Relaxed structures from a DFT study of one Xe atom in organosilicate glass (SiCOH) with two methyl groups to three Si (modelled as Si27C18O45H54)

They can include metastable forms, forms that only their symmetry keeps from distorting, and reference structures, such as a clean host or a free molecule. Many lattices were held, and may come from another functional. Learned potentials proposed many of the starting structures, and made any amorphous part.

A cell of the film with one added Xe (18 C, 54 H, 45 O, 27 Si and 1 Xe atoms), relaxed in r2SCAN+rVV10:
145
Lattice="12.2926 -0.1886 -0.4651 -0.1906 12.2777 -0.1508 -0.4662 -0.141 12.1896" pbc="T T T"
C 3.073 7.052 -0.188
O 5.139 8.962 -0.156
O 11.072 10.476 -0.241
O 10.476 2.609 -0.025
Si 2.155 11.363 -0.006
Si 5.014 0.541 0.062
H 9.014 5.244 0.063
H 3.773 6.313 0.218
H 2.077 6.809 0.194
O 0.805 2.481 0.307
H 10.754 5.329 0.329
Si 3.602 8.736 0.31
H 8.745 12.12 0.32
O 3.556 0.071 0.587
O 5.46 3.672 0.606
Si 11.792 2.097 0.788
O 7.965 2.741 0.78
C 9.784 5.605 0.753
Si 9.625 7.412 0.936
O 7.133 10.245 0.974
Si 11.835 11.237 0.958
O 11.621 0.513 1.111
O 1.14 11.245 1.242
O 5.866 1.177 1.294
Si 6.484 2.693 1.416
O 8.113 7.821 1.411
H 9.659 5.069 1.696
O 3.462 8.974 1.901
O 10.66 8.045 2.051
Si 7.638 9.21 2.113
C 12.006 3.022 2.361
O 11.43 10.583 2.378
H -0.146 4.283 2.655
H 7.389 0.108 2.935
H 1.884 6.449 2.884
H 0.736 7.8 2.918
O 8.935 9.839 2.865
H 11.134 2.898 3.014
O 6.57 3.138 2.954
Si 10.504 9.391 2.979
H 2.526 0.527 3.055
H 3.537 3.452 3.065
O 6.455 8.965 3.163
H 0.592 2.836 3.362
C 1.617 7.375 3.407
Si 3.057 8.518 3.405
H 4.154 5.056 3.51
H 8.988 4.552 3.759
C 4.019 4.028 3.865
C 7.615 0.194 4.001
O 4.322 7.708 4.04
C 2.304 0.4 4.118
H 8.253 1.074 4.145
H 7.998 11.591 4.147
H 1.237 0.175 4.223
Si 5.648 3.295 4.303
O 2.744 9.862 4.263
O 6.73 6.655 4.372
H 1.338 7.097 4.43
Si 5.88 8.039 4.37
O 4.733 11.591 4.388
H 9.731 5.981 4.501
H 2.51 1.345 4.633
H 3.338 4.055 4.722
C 9.101 5.107 4.696
C 10.992 9.106 4.725
Si 3.15 11.367 4.731
Si 6.099 0.334 5.021
O 5.467 1.839 4.99
H 10.425 8.288 5.18
O 6.488 4.222 5.338
Si 7.431 5.547 5.334
H -0.233 9.064 5.262
H 10.803 10.012 5.311
H 9.627 4.458 5.404
C 5.983 8.902 5.977
H 5.356 9.796 5.951
H 7.003 9.211 6.219
O 2.959 11.457 6.341
O 6.505 -0.01 6.558
H 8.484 2.112 6.665
Xe 0.366 3.521 6.704
H 4.511 5.345 6.713
O 7.5 6.138 6.838
H 5.633 8.261 6.791
H 11.878 0.337 7.304
H 3.625 3.937 7.323
C 4.1 4.881 7.613
C 8.881 2.251 7.676
H 9.451 3.185 7.689
H 3.259 8.691 7.742
H 9.576 1.43 7.882
Si 3.173 11.129 7.91
H 3.323 5.54 8.016
H 1.595 9.245 7.973
Si 6.208 11.855 7.957
C 11.957 -0.272 8.21
H -0.485 11.143 8.218
C 2.633 9.408 8.284
O 7.301 10.703 8.281
O 4.737 11.305 8.308
O 6.425 3.41 8.432
H 9.981 5.885 8.4
Si 7.606 6.491 8.419
O 7.616 8.104 8.56
H 11.041 -0.145 8.797
O 2.519 -0.045 8.904
Si 7.505 2.3 8.901
Si 5.392 4.575 8.885
O 6.752 0.864 9.017
C 9.155 5.778 9.113
O 6.268 5.924 9.168
H 11.415 7.746 9.292
Si 7.699 9.525 9.307
H 9.043 4.718 9.35
H 2.705 9.192 9.354
Si 1.152 0.354 9.668
H 11.445 3.995 9.799
H 0.662 5 9.814
O 9.222 9.783 9.792
O 1.201 1.941 10.016
H 9.438 6.285 10.039
C 11.724 8.477 10.046
H 0.011 9.449 10.019
O 4.654 4.115 10.256
O 8.062 2.693 10.387
C 0.138 4.491 10.63
O 6.702 9.525 10.571
H 2.595 6.791 10.913
Si 10.244 9.16 10.893
O 0.88 11.807 10.92
H 9.194 -0.189 11.052
O 4.383 1.589 11.148
H 7.443 -0.09 11.226
Si 1.077 3.026 11.224
H 0.099 8.162 11.215
Si 4.143 3.184 11.45
H -0.02 5.219 11.432
O 5.106 11.396 11.479
C 8.389 0.191 11.687
O 2.574 3.453 11.709
O 9.463 7.977 11.691
Si 8.488 2.01 11.809
O 2.247 9.761 11.778
Si 5.788 9.961 11.809

A cell of the film with one added Xe (18 C, 54 H, 45 O, 27 Si and 1 Xe atoms), relaxed in r2SCAN+rVV10:
145
Lattice="12.2926 -0.1886 -0.4651 -0.1906 12.2777 -0.1508 -0.4662 -0.141 12.1896" pbc="T T T"
O 9.961 8.155 -0.387
O 10.934 10.609 -0.28
O 10.378 2.709 -0.133
Si 6.267 10.016 -0.108
Si 2.272 11.369 -0.113
Si 5.097 0.466 0.173
Si 3.566 8.557 0.192
H 9.145 5.255 0.397
H 10.902 5.407 0.4
O 5.11 9.027 0.417
H 8.897 -0.111 0.494
Si 11.788 2.184 0.487
O 3.646 -0.015 0.699
O 5.375 3.594 0.721
O 7.926 2.807 0.803
Si 11.802 11.39 0.832
C 9.994 5.673 0.947
O 1.068 11.417 0.942
O 11.574 0.666 1.032
Si 9.794 7.479 1.084
O 7.292 10.23 1.129
O 5.944 1.125 1.393
Si 6.476 2.674 1.499
O 2.924 8.108 1.607
O 8.303 7.841 1.652
H 0.467 4.427 1.889
H 10.024 5.186 1.924
O 10.879 8.179 2.106
C 0.116 3.471 2.292
Si 7.831 9.252 2.309
O 11.552 10.756 2.294
H 11.647 3.496 2.581
H 0.965 2.992 2.793
H 2.764 0.584 2.926
O 6.577 3.103 3.04
Si 10.73 9.548 3.003
O 9.141 9.93 2.991
H 7.563 0.073 3.065
H 3.533 3.282 3.149
Si 3.049 8.241 3.224
O 6.695 9.031 3.412
H 4.088 4.904 3.595
H 0.718 7.541 3.624
O 2.971 9.815 3.627
O 4.482 7.611 3.667
H 1.854 6.197 3.806
H 1.393 0.046 3.915
C 2.453 0.31 3.938
H 9.025 4.441 3.897
C 3.988 3.873 3.952
C 1.703 7.264 4.009
C 7.74 0.198 4.138
H 8.294 1.131 4.28
O 4.862 11.515 4.298
H 8.181 11.652 4.324
Si 5.647 3.21 4.391
O 6.792 6.601 4.412
Si 5.909 7.964 4.355
Si 3.27 11.195 4.429
H 2.58 1.179 4.594
H 9.736 5.885 4.645
C 11.356 9.353 4.719
H 3.307 3.866 4.808
C 9.106 5.008 4.831
Xe 11.41 1.41 4.981
Si 6.167 0.242 5.075
O 5.532 1.748 5.085
H 1.704 7.398 5.096
H 10.981 8.439 5.19
H 0.158 9.517 5.201
H 11.03 10.206 5.325
O 6.44 4.187 5.413
Si 7.422 5.484 5.407
H 9.61 4.373 5.566
C 5.659 8.661 6.032
H 4.99 9.523 5.995
O 2.931 10.951 6.002
H 6.604 8.985 6.473
O 6.271 12.078 6.463
H 8.245 2.185 6.658
H 5.222 7.913 6.703
H 4.259 5.138 6.772
O 7.46 6.082 6.909
H 3.272 3.895 7.568
Si 2.925 10.995 7.618
H 9.173 1.141 7.744
C 8.654 2.101 7.67
C 3.862 4.803 7.735
H 9.394 2.898 7.802
H 11.319 0.638 7.906
H 1.439 9.059 7.858
H 3.141 8.582 7.971
Si 5.949 11.774 8.012
H 3.192 5.58 8.119
O 2.068 -0.122 8.224
H 11.239 11.206 8.185
O 4.396 11.384 8.196
C 2.415 9.349 8.264
O 6.227 3.33 8.405
Si 7.472 6.41 8.495
O 6.889 10.563 8.52
H 9.863 5.937 8.618
C 11.661 -0.057 8.676
O 7.441 8.021 8.655
Si 7.29 2.215 8.903
Si 5.222 4.488 8.931
O 6.51 0.795 9.047
O 6.103 5.838 9.175
C 9 5.725 9.26
H 11.322 7.852 9.301
H 11.697 4.099 9.402
H 8.939 4.644 9.408
H 2.342 9.352 9.355
Si 1.163 0.377 9.47
Si 7.45 9.4 9.474
H 11.079 0.134 9.585
H 1.005 5.007 9.6
O 1.48 1.959 9.721
H -0.177 9.616 9.946
O 8.976 9.753 9.889
C 11.6 8.629 10.02
H 9.187 6.179 10.237
C 0.367 4.513 10.339
H 3.686 7.263 10.312
O 7.854 2.658 10.373
O 4.593 4.02 10.352
O 1.388 11.809 10.642
H 2.008 6.914 10.77
O 6.537 9.24 10.8
Si 10.116 9.23 10.922
Si 1.141 2.964 10.958
H 9.131 -0.134 11.066
O 4.44 1.495 11.243
H 0.181 5.221 11.153
C 3.022 7.053 11.157
H 0.025 8.385 11.19
H 7.387 -0.082 11.256
Si 4.11 3.074 11.543
H 3.349 6.113 11.609
O 5.193 11.309 11.615
C 8.327 0.231 11.71
Si 8.388 2.052 11.792
O 2.522 3.278 11.772
O 2.281 9.71 11.828
O 0.131 2.165 11.949

A cell of the film with one added Xe (18 C, 54 H, 45 O, 27 Si and 1 Xe atoms), relaxed in r2SCAN+rVV10:
145
Lattice="12.2926 -0.1886 -0.4651 -0.1906 12.2777 -0.1508 -0.4662 -0.141 12.1896" pbc="T T T"
O 9.941 8.121 -0.406
O 10.914 10.571 -0.266
O 10.394 2.661 -0.142
Si 6.265 10.009 -0.092
Si 2.274 11.352 -0.123
Si 5.093 0.453 0.185
Si 3.566 8.553 0.195
H 8.717 12.122 0.31
H 9.08 5.233 0.373
H 10.839 5.357 0.365
O 5.104 9.029 0.442
Si 11.781 2.142 0.534
O 3.645 -0.04 0.707
O 5.416 3.588 0.723
O 7.949 2.758 0.811
Si 11.799 11.344 0.837
C 9.939 5.636 0.919
O 1.06 11.385 0.92
O 11.562 0.617 1.058
Si 9.766 7.444 1.065
O 7.291 10.225 1.144
O 5.938 1.109 1.408
Si 6.497 2.649 1.507
O 8.282 7.825 1.64
O 2.905 8.125 1.608
H 9.967 5.144 1.893
H 0.35 4.399 2.008
O 10.862 8.126 2.088
Si 7.83 9.235 2.314
O 11.577 10.69 2.296
C 0.034 3.418 2.379
H 11.537 3.389 2.654
H 2.793 0.569 2.88
H 0.89 2.962 2.889
O 6.603 3.079 3.047
Si 10.736 9.49 2.996
O 9.152 9.896 2.987
H 7.588 0.076 3.086
H 3.551 3.266 3.133
Si 3.036 8.237 3.226
O 6.704 9.017 3.429
H 4.116 4.886 3.575
H 0.715 7.492 3.614
O 4.476 7.614 3.653
O 2.944 9.802 3.658
H 1.876 6.168 3.771
H 1.404 0.051 3.854
C 2.465 0.311 3.89
C 4.006 3.856 3.935
H 9.017 4.47 3.888
C 1.705 7.227 3.995
C 7.749 0.168 4.164
H 8.315 1.089 4.341
O 4.859 11.494 4.287
H 8.174 11.605 4.337
Si 5.658 3.187 4.389
O 6.768 6.581 4.416
Si 5.897 7.953 4.358
Si 3.261 11.2 4.421
H 2.585 1.188 4.536
H 9.734 5.886 4.683
C 11.36 9.272 4.71
H 3.32 3.859 4.788
C 9.096 5.009 4.838
Si 6.162 0.215 5.079
Xe 11.491 1.263 5.091
O 5.533 1.725 5.082
H 1.703 7.339 5.085
H 10.986 8.351 5.167
H 0.161 9.439 5.192
H 11.032 10.116 5.327
O 6.443 4.162 5.42
Si 7.408 5.471 5.413
H 9.592 4.347 5.556
C 5.631 8.64 6.037
H 4.972 9.509 6.001
O 2.913 11.013 6
H 6.573 8.949 6.495
O 6.242 12.049 6.471
H 8.226 2.171 6.656
H 5.178 7.889 6.694
H 4.273 5.143 6.781
O 7.432 6.073 6.913
H 3.281 3.894 7.562
Si 2.885 11.039 7.615
H 9.144 1.105 7.73
C 8.642 2.075 7.664
C 3.87 4.801 7.739
H 9.395 2.859 7.795
H 1.385 9.107 7.819
H 3.085 8.623 7.935
Si 5.916 11.765 8.023
H 11.27 0.75 8.054
H 3.197 5.575 8.125
O 2.028 -0.072 8.218
C 2.359 9.387 8.236
H 11.2 11.288 8.192
O 4.356 11.405 8.212
O 6.229 3.323 8.414
Si 7.463 6.4 8.499
O 6.841 10.545 8.539
H 9.858 5.934 8.592
O 7.428 8.01 8.662
C 11.641 -0.005 8.75
Si 7.286 2.201 8.906
Si 5.223 4.478 8.941
O 6.497 0.787 9.05
C 9.002 5.712 9.24
O 6.105 5.825 9.196
H 11.305 7.858 9.275
H 2.282 9.372 9.327
H 8.944 4.628 9.372
Si 1.154 0.409 9.495
Si 7.427 9.388 9.484
H 11.647 4.113 9.584
H 11.098 0.117 9.694
H 0.94 5.009 9.681
O 1.478 1.985 9.777
H -0.218 9.632 9.93
O 8.954 9.747 9.891
C 11.578 8.631 10.001
H 9.199 6.151 10.221
H 3.709 7.255 10.326
O 7.86 2.638 10.375
O 4.587 4.006 10.357
C 0.346 4.52 10.46
O 1.41 11.807 10.634
H 2.036 6.877 10.785
O 6.527 9.219 10.819
Si 10.094 9.208 10.917
H 9.123 -0.164 11.026
Si 1.15 2.969 11.035
H 7.382 -0.106 11.237
C 3.046 7.039 11.172
H 0.017 8.39 11.158
O 4.434 1.486 11.26
H 0.219 5.231 11.284
Si 4.124 3.068 11.562
H 3.39 6.108 11.631
O 5.196 11.301 11.622
C 8.328 0.197 11.683
Si 8.399 2.016 11.785
O 2.543 3.286 11.825
O 2.285 9.696 11.802
O 0.174 2.147 12.042

A cell of the film with one added Xe (18 C, 54 H, 45 O, 27 Si and 1 Xe atoms), relaxed in r2SCAN+rVV10:
145
Lattice="12.2926 -0.1886 -0.4651 -0.1906 12.2777 -0.1508 -0.4662 -0.141 12.1896" pbc="T T T"
H 8.814 5.224 -0.26
Si 6.34 10.134 -0.306
O 11.102 10.432 -0.339
O 10.597 2.483 -0.131
O 5.232 8.99 -0.08
O 3.197 3.646 -0.042
H 10.566 5.183 -0.038
H 2.121 6.886 0.022
Si 2.24 11.367 0.016
Si 5.077 0.563 0.158
H 3.783 6.321 0.221
H 8.835 11.999 0.183
Si 3.679 8.754 0.307
C 9.629 5.529 0.406
O 0.926 2.394 0.488
Si 9.584 7.337 0.64
O 3.627 0.061 0.684
O 5.741 3.708 0.655
Si 11.822 1.99 0.831
O 8.151 2.595 0.848
Si 11.859 11.125 0.909
O 7.245 10.256 1.038
O 11.638 0.403 1.146
O 8.113 7.776 1.206
O 1.17 11.177 1.206
O 5.932 1.195 1.387
H 9.488 5.004 1.355
Si 6.671 2.658 1.483
O 10.694 7.873 1.725
O 3.484 8.981 1.892
Si 7.71 9.092 2.073
H 11.943 4.013 2.217
O 11.462 10.373 2.284
C 11.83 2.94 2.405
H 2.088 6.357 2.669
H 0.811 7.583 2.751
Si 10.612 9.093 2.819
H 7.201 0.022 2.881
H 10.891 2.791 2.949
O 9.039 9.548 2.894
H 2.431 0.472 3.025
O 6.764 3.101 3.022
H 3.659 3.438 2.963
O 6.51 8.811 3.09
C 1.711 7.209 3.247
H 4.323 5.032 3.375
Si 3.055 8.459 3.366
H 0.362 2.806 3.515
C 4.142 4.021 3.755
H 9.083 4.725 3.846
C 7.473 -0.015 3.936
O 4.329 7.695 4.032
H 7.714 11.281 3.984
C 2.184 0.317 4.078
H 8.248 0.735 4.125
H 1.117 0.085 4.157
H 1.435 6.829 4.235
O 2.64 9.769 4.235
Si 5.722 3.245 4.287
H 11.715 7.48 4.256
Si 5.899 7.971 4.341
O 6.684 6.549 4.395
C 11.277 8.467 4.421
O 4.611 11.53 4.365
H 2.375 1.252 4.619
H 3.444 4.097 4.595
Si 3.03 11.285 4.693
H 9.714 6.06 4.826
O 5.444 1.779 4.913
C 9.108 5.15 4.855
Si 6.001 0.249 4.989
H 10.489 8.364 5.171
H -0.237 9.307 5.293
O 6.501 4.131 5.404
Si 7.388 5.495 5.413
H 9.607 4.427 5.508
C 6.043 8.893 5.912
H 5.444 9.803 5.855
Xe 9.787 11.141 6.041
H 7.071 9.177 6.146
O 2.837 11.378 6.297
O 6.376 -0.045 6.546
H 8.262 2.245 6.645
H 5.673 8.292 6.748
H 4.506 5.331 6.812
O 7.338 6.116 6.904
H 3.471 4.082 7.528
C 8.732 2.317 7.632
H 9.335 3.229 7.657
C 4.055 4.982 7.745
H 11.643 0.994 7.822
H 9.404 1.465 7.754
H 3.26 8.782 7.931
Si 3.001 11.196 7.891
H 1.547 9.219 7.965
Si 6.059 11.877 7.96
H 3.366 5.755 8.104
H 9.891 5.793 8.205
O 7.077 10.662 8.292
O 4.544 11.467 8.331
C 2.533 9.48 8.362
Si 7.562 6.485 8.469
O 6.309 3.415 8.569
O 7.579 8.1 8.593
H 11.079 11.783 8.563
O 2.24 0.052 8.719
C 11.737 0.489 8.786
Si 7.431 2.311 8.932
O 6.702 0.862 9.007
Si 5.33 4.622 9.021
C 9.164 5.759 9.025
H 11.431 7.887 9.037
H 9.049 4.717 9.336
O 6.273 5.927 9.308
Si 7.647 9.544 9.297
H 2.517 9.339 9.446
H 11.169 1.069 9.526
O 9.198 9.873 9.659
Si 1.185 0.591 9.815
C 11.717 8.589 9.826
H -0.038 9.611 9.831
H 9.58 6.305 9.872
H 11.636 3.981 10.074
H 0.825 5.087 10.193
O 1.62 2.088 10.281
O 8.063 2.652 10.407
O 4.563 4.188 10.388
O 6.767 9.54 10.641
Si 10.235 9.196 10.722
H 9.238 -0.235 10.899
H 2.796 6.839 10.857
O 1.023 11.862 10.939
C 0.294 4.516 10.96
H 0.127 8.272 10.962
H 7.495 -0.13 11.128
O 4.441 1.639 11.274
O 9.429 7.969 11.431
Si 1.28 3.071 11.534
C 8.457 0.116 11.577
Si 4.245 3.233 11.631
O 5.188 11.431 11.564
Si 8.579 1.921 11.775
H 0.059 5.196 11.785
O 2.348 9.785 11.757
C 2.694 6.948 11.942

A cell of the film with one added Xe (18 C, 54 H, 45 O, 27 Si and 1 Xe atoms), relaxed in r2SCAN+rVV10:
145
Lattice="12.2926 -0.1886 -0.4651 -0.1906 12.2777 -0.1508 -0.4662 -0.141 12.1896" pbc="T T T"
O 9.937 8.126 -0.407
O 10.93 10.57 -0.272
O 10.418 2.644 -0.16
Si 6.266 10.008 -0.101
Si 2.28 11.365 -0.112
Si 5.102 0.456 0.184
Si 3.564 8.56 0.196
H 9.052 5.245 0.324
H 10.813 5.344 0.336
H 8.722 12.114 0.304
O 5.107 9.026 0.432
Si 11.787 2.129 0.559
O 3.655 -0.031 0.717
O 5.451 3.592 0.712
O 7.979 2.751 0.813
Si 11.804 11.336 0.845
C 9.911 5.626 0.886
O 1.068 11.398 0.933
O 11.554 0.606 1.084
Si 9.754 7.434 1.055
O 7.295 10.223 1.133
O 5.958 1.11 1.4
Si 6.524 2.648 1.501
O 8.272 7.818 1.631
O 2.907 8.135 1.613
H 9.921 5.117 1.852
H 0.306 4.403 2.037
O 10.852 8.099 2.088
Si 7.827 9.231 2.305
O 11.582 10.661 2.293
C -0.001 3.419 2.408
H 11.486 3.383 2.666
H 2.764 0.567 2.892
H 0.853 2.98 2.936
O 6.623 3.077 3.042
Si 10.733 9.466 2.993
O 9.153 9.885 2.979
H 7.572 0.053 3.081
H 3.566 3.255 3.1
Si 3.034 8.238 3.232
O 6.698 9.022 3.418
H 4.127 4.88 3.53
H 0.717 7.468 3.602
O 4.475 7.615 3.658
O 2.934 9.799 3.679
H 1.894 6.159 3.768
H 1.385 0.046 3.878
C 2.446 0.309 3.905
C 4.016 3.854 3.899
H 9.024 4.452 3.898
C 1.707 7.215 3.991
C 7.739 0.159 4.157
H 8.306 1.081 4.32
O 4.846 11.499 4.29
H 8.165 11.599 4.338
Si 5.665 3.189 4.374
O 6.775 6.588 4.405
Si 5.9 7.957 4.354
Si 3.25 11.203 4.432
H 2.569 1.186 4.549
H 3.325 3.865 4.748
H 9.733 5.884 4.671
C 11.354 9.247 4.707
C 9.098 5.007 4.84
Si 6.154 0.218 5.077
Xe 11.449 1.263 5.091
O 5.533 1.731 5.073
H 1.695 7.326 5.081
H 10.953 8.343 5.176
H 0.154 9.378 5.187
H 11.056 10.107 5.317
O 6.439 4.169 5.408
Si 7.408 5.475 5.404
H 9.595 4.361 5.571
C 5.64 8.645 6.033
H 4.972 9.508 6
O 2.912 11.027 6.014
H 6.582 8.964 6.484
O 6.232 12.058 6.471
H 8.237 2.197 6.656
H 5.199 7.892 6.696
H 4.288 5.14 6.77
O 7.428 6.079 6.904
H 3.31 3.872 7.538
Si 2.885 11.054 7.63
H 9.128 1.083 7.704
C 8.651 2.067 7.662
C 3.883 4.787 7.724
H 9.425 2.827 7.81
H 1.358 9.144 7.827
H 3.05 8.634 7.941
Si 5.918 11.77 8.024
H 11.269 0.769 8.078
H 3.194 5.548 8.107
O 2.046 -0.042 8.239
C 2.337 9.408 8.245
H 11.217 11.304 8.186
O 4.362 11.4 8.224
O 6.25 3.331 8.414
Si 7.464 6.406 8.49
O 6.853 10.553 8.531
H 9.854 5.915 8.558
O 7.435 8.016 8.653
C 11.65 0.006 8.761
Si 7.298 2.201 8.905
Si 5.232 4.479 8.934
O 6.499 0.792 9.05
C 9.006 5.712 9.222
O 6.105 5.832 9.188
H 11.304 7.845 9.277
H 2.258 9.389 9.336
H 8.938 4.631 9.368
Si 1.161 0.429 9.511
Si 7.433 9.393 9.477
H 11.108 0.106 9.709
H 0.849 5 9.727
O 1.471 2.005 9.806
H 11.588 4.109 9.756
H -0.221 9.622 9.919
O 8.96 9.75 9.889
C 11.578 8.623 9.996
H 9.223 6.162 10.195
O 4.593 4.006 10.348
H 3.702 7.253 10.332
O 7.874 2.635 10.374
C 0.316 4.518 10.553
O 1.415 11.822 10.647
H 2.018 6.91 10.771
O 6.528 9.221 10.807
Si 10.098 9.208 10.914
H 9.129 -0.178 11.02
Si 1.158 2.971 11.083
H 7.387 -0.108 11.232
C 3.027 7.048 11.17
H 0.02 8.389 11.155
O 4.441 1.488 11.259
H 0.253 5.236 11.378
Si 4.141 3.073 11.562
H 3.346 6.108 11.629
O 5.196 11.301 11.617
C 8.337 0.189 11.677
Si 8.419 2.007 11.78
O 2.564 3.298 11.845
O 2.287 9.708 11.811
O 0.214 2.125 12.101

A cell of the film with one added Xe (18 C, 54 H, 45 O, 27 Si and 1 Xe atoms), relaxed in r2SCAN+rVV10:
145
Lattice="12.2926 -0.1886 -0.4651 -0.1906 12.2777 -0.1508 -0.4662 -0.141 12.1896" pbc="T T T"
H 8.792 5.232 -0.252
Si 6.344 10.135 -0.295
O 11.101 10.43 -0.343
O 10.595 2.484 -0.132
O 5.237 8.993 -0.066
O 3.201 3.641 -0.035
H 10.544 5.179 -0.038
H 2.123 6.89 -0.002
Si 2.246 11.369 0
Si 5.082 0.562 0.16
H 3.781 6.324 0.223
H 8.839 11.995 0.182
Si 3.679 8.757 0.301
C 9.612 5.533 0.41
O 0.925 2.39 0.475
Si 9.579 7.341 0.644
O 3.631 0.06 0.678
O 5.744 3.706 0.663
Si 11.824 1.988 0.825
O 8.152 2.591 0.854
Si 11.864 11.124 0.9
O 11.641 0.401 1.138
O 7.244 10.265 1.052
O 8.113 7.787 1.215
O 1.173 11.176 1.186
O 5.933 1.192 1.392
H 9.471 5.01 1.36
Si 6.672 2.654 1.489
O 10.695 7.873 1.724
O 3.465 8.99 1.883
Si 7.717 9.104 2.086
H 11.949 4.01 2.215
O 11.479 10.37 2.277
C 11.839 2.936 2.4
H 2.096 6.355 2.65
H 0.811 7.57 2.749
Si 10.624 9.096 2.816
H 7.236 0.052 2.899
H 10.904 2.783 2.95
O 9.054 9.561 2.894
H 2.421 0.452 3.013
O 6.765 3.095 3.029
H 3.658 3.421 2.974
O 6.528 8.827 3.117
C 1.715 7.199 3.238
H 4.315 5.02 3.382
Si 3.056 8.453 3.357
H 0.375 2.802 3.505
C 4.14 4.009 3.764
H 9.082 4.714 3.849
C 7.491 -0.004 3.958
O 4.337 7.68 3.998
H 7.733 11.29 3.994
C 2.187 0.303 4.069
H 1.121 0.072 4.164
H 8.262 0.744 4.173
H 1.449 6.807 4.224
H 11.765 7.504 4.245
O 2.655 9.756 4.242
Si 5.723 3.239 4.295
Si 5.897 7.967 4.344
O 4.621 11.527 4.346
O 6.691 6.551 4.399
C 11.291 8.472 4.418
H 2.385 1.241 4.603
H 3.443 4.082 4.606
Si 3.043 11.278 4.683
H 9.714 6.059 4.814
O 5.449 1.774 4.927
C 9.111 5.147 4.855
Si 6.004 0.243 4.994
H 10.498 8.332 5.156
H -0.251 9.333 5.307
O 6.503 4.131 5.408
Si 7.392 5.493 5.416
H 9.616 4.432 5.511
C 5.996 8.869 5.931
H 5.388 9.774 5.876
Xe 9.764 11.082 6.099
H 7.016 9.16 6.192
O 2.859 11.384 6.287
O 6.361 -0.066 6.552
H 8.244 2.249 6.646
H 5.614 8.249 6.747
H 4.508 5.323 6.816
O 7.344 6.112 6.909
H 3.46 4.088 7.539
C 8.72 2.313 7.63
H 9.389 1.457 7.743
H 9.327 3.223 7.657
H 11.627 1.002 7.826
C 4.054 4.984 7.751
H 3.225 8.789 7.926
H 1.516 9.245 7.939
Si 2.99 11.206 7.883
Si 6.045 11.868 7.968
H 3.372 5.766 8.105
H 9.895 5.788 8.216
C 2.501 9.495 8.35
O 7.06 10.652 8.303
O 4.529 11.469 8.348
Si 7.564 6.479 8.475
O 6.299 3.407 8.573
O 7.577 8.093 8.601
H 11.058 11.811 8.598
O 2.223 0.07 8.691
C 11.729 0.513 8.798
Si 7.424 2.305 8.935
O 6.698 0.855 9.009
Si 5.327 4.619 9.026
C 9.165 5.752 9.033
H 11.419 7.877 9.036
H 9.049 4.71 9.341
O 6.276 5.92 9.312
Si 7.642 9.537 9.305
H 2.47 9.352 9.433
H 11.177 1.113 9.535
O 9.194 9.872 9.656
Si 1.184 0.604 9.804
C 11.709 8.588 9.816
H -0.061 9.612 9.806
H 9.577 6.296 9.883
H 11.645 3.99 10.072
H 0.834 5.101 10.204
O 1.63 2.097 10.274
O 8.056 2.648 10.41
O 4.561 4.191 10.396
Si 10.23 9.193 10.72
O 6.774 9.532 10.656
H 9.245 -0.232 10.9
H 2.818 6.838 10.85
H 0.133 8.284 10.946
O 1.037 11.866 10.92
C 0.301 4.523 10.965
H 7.502 -0.135 11.124
O 4.447 1.64 11.277
O 9.425 7.969 11.432
Si 1.285 3.074 11.532
C 8.461 0.114 11.577
Si 4.249 3.233 11.638
O 5.195 11.431 11.565
O 2.356 9.787 11.739
Si 8.577 1.919 11.777
H 0.062 5.196 11.795
C 2.7 6.951 11.933
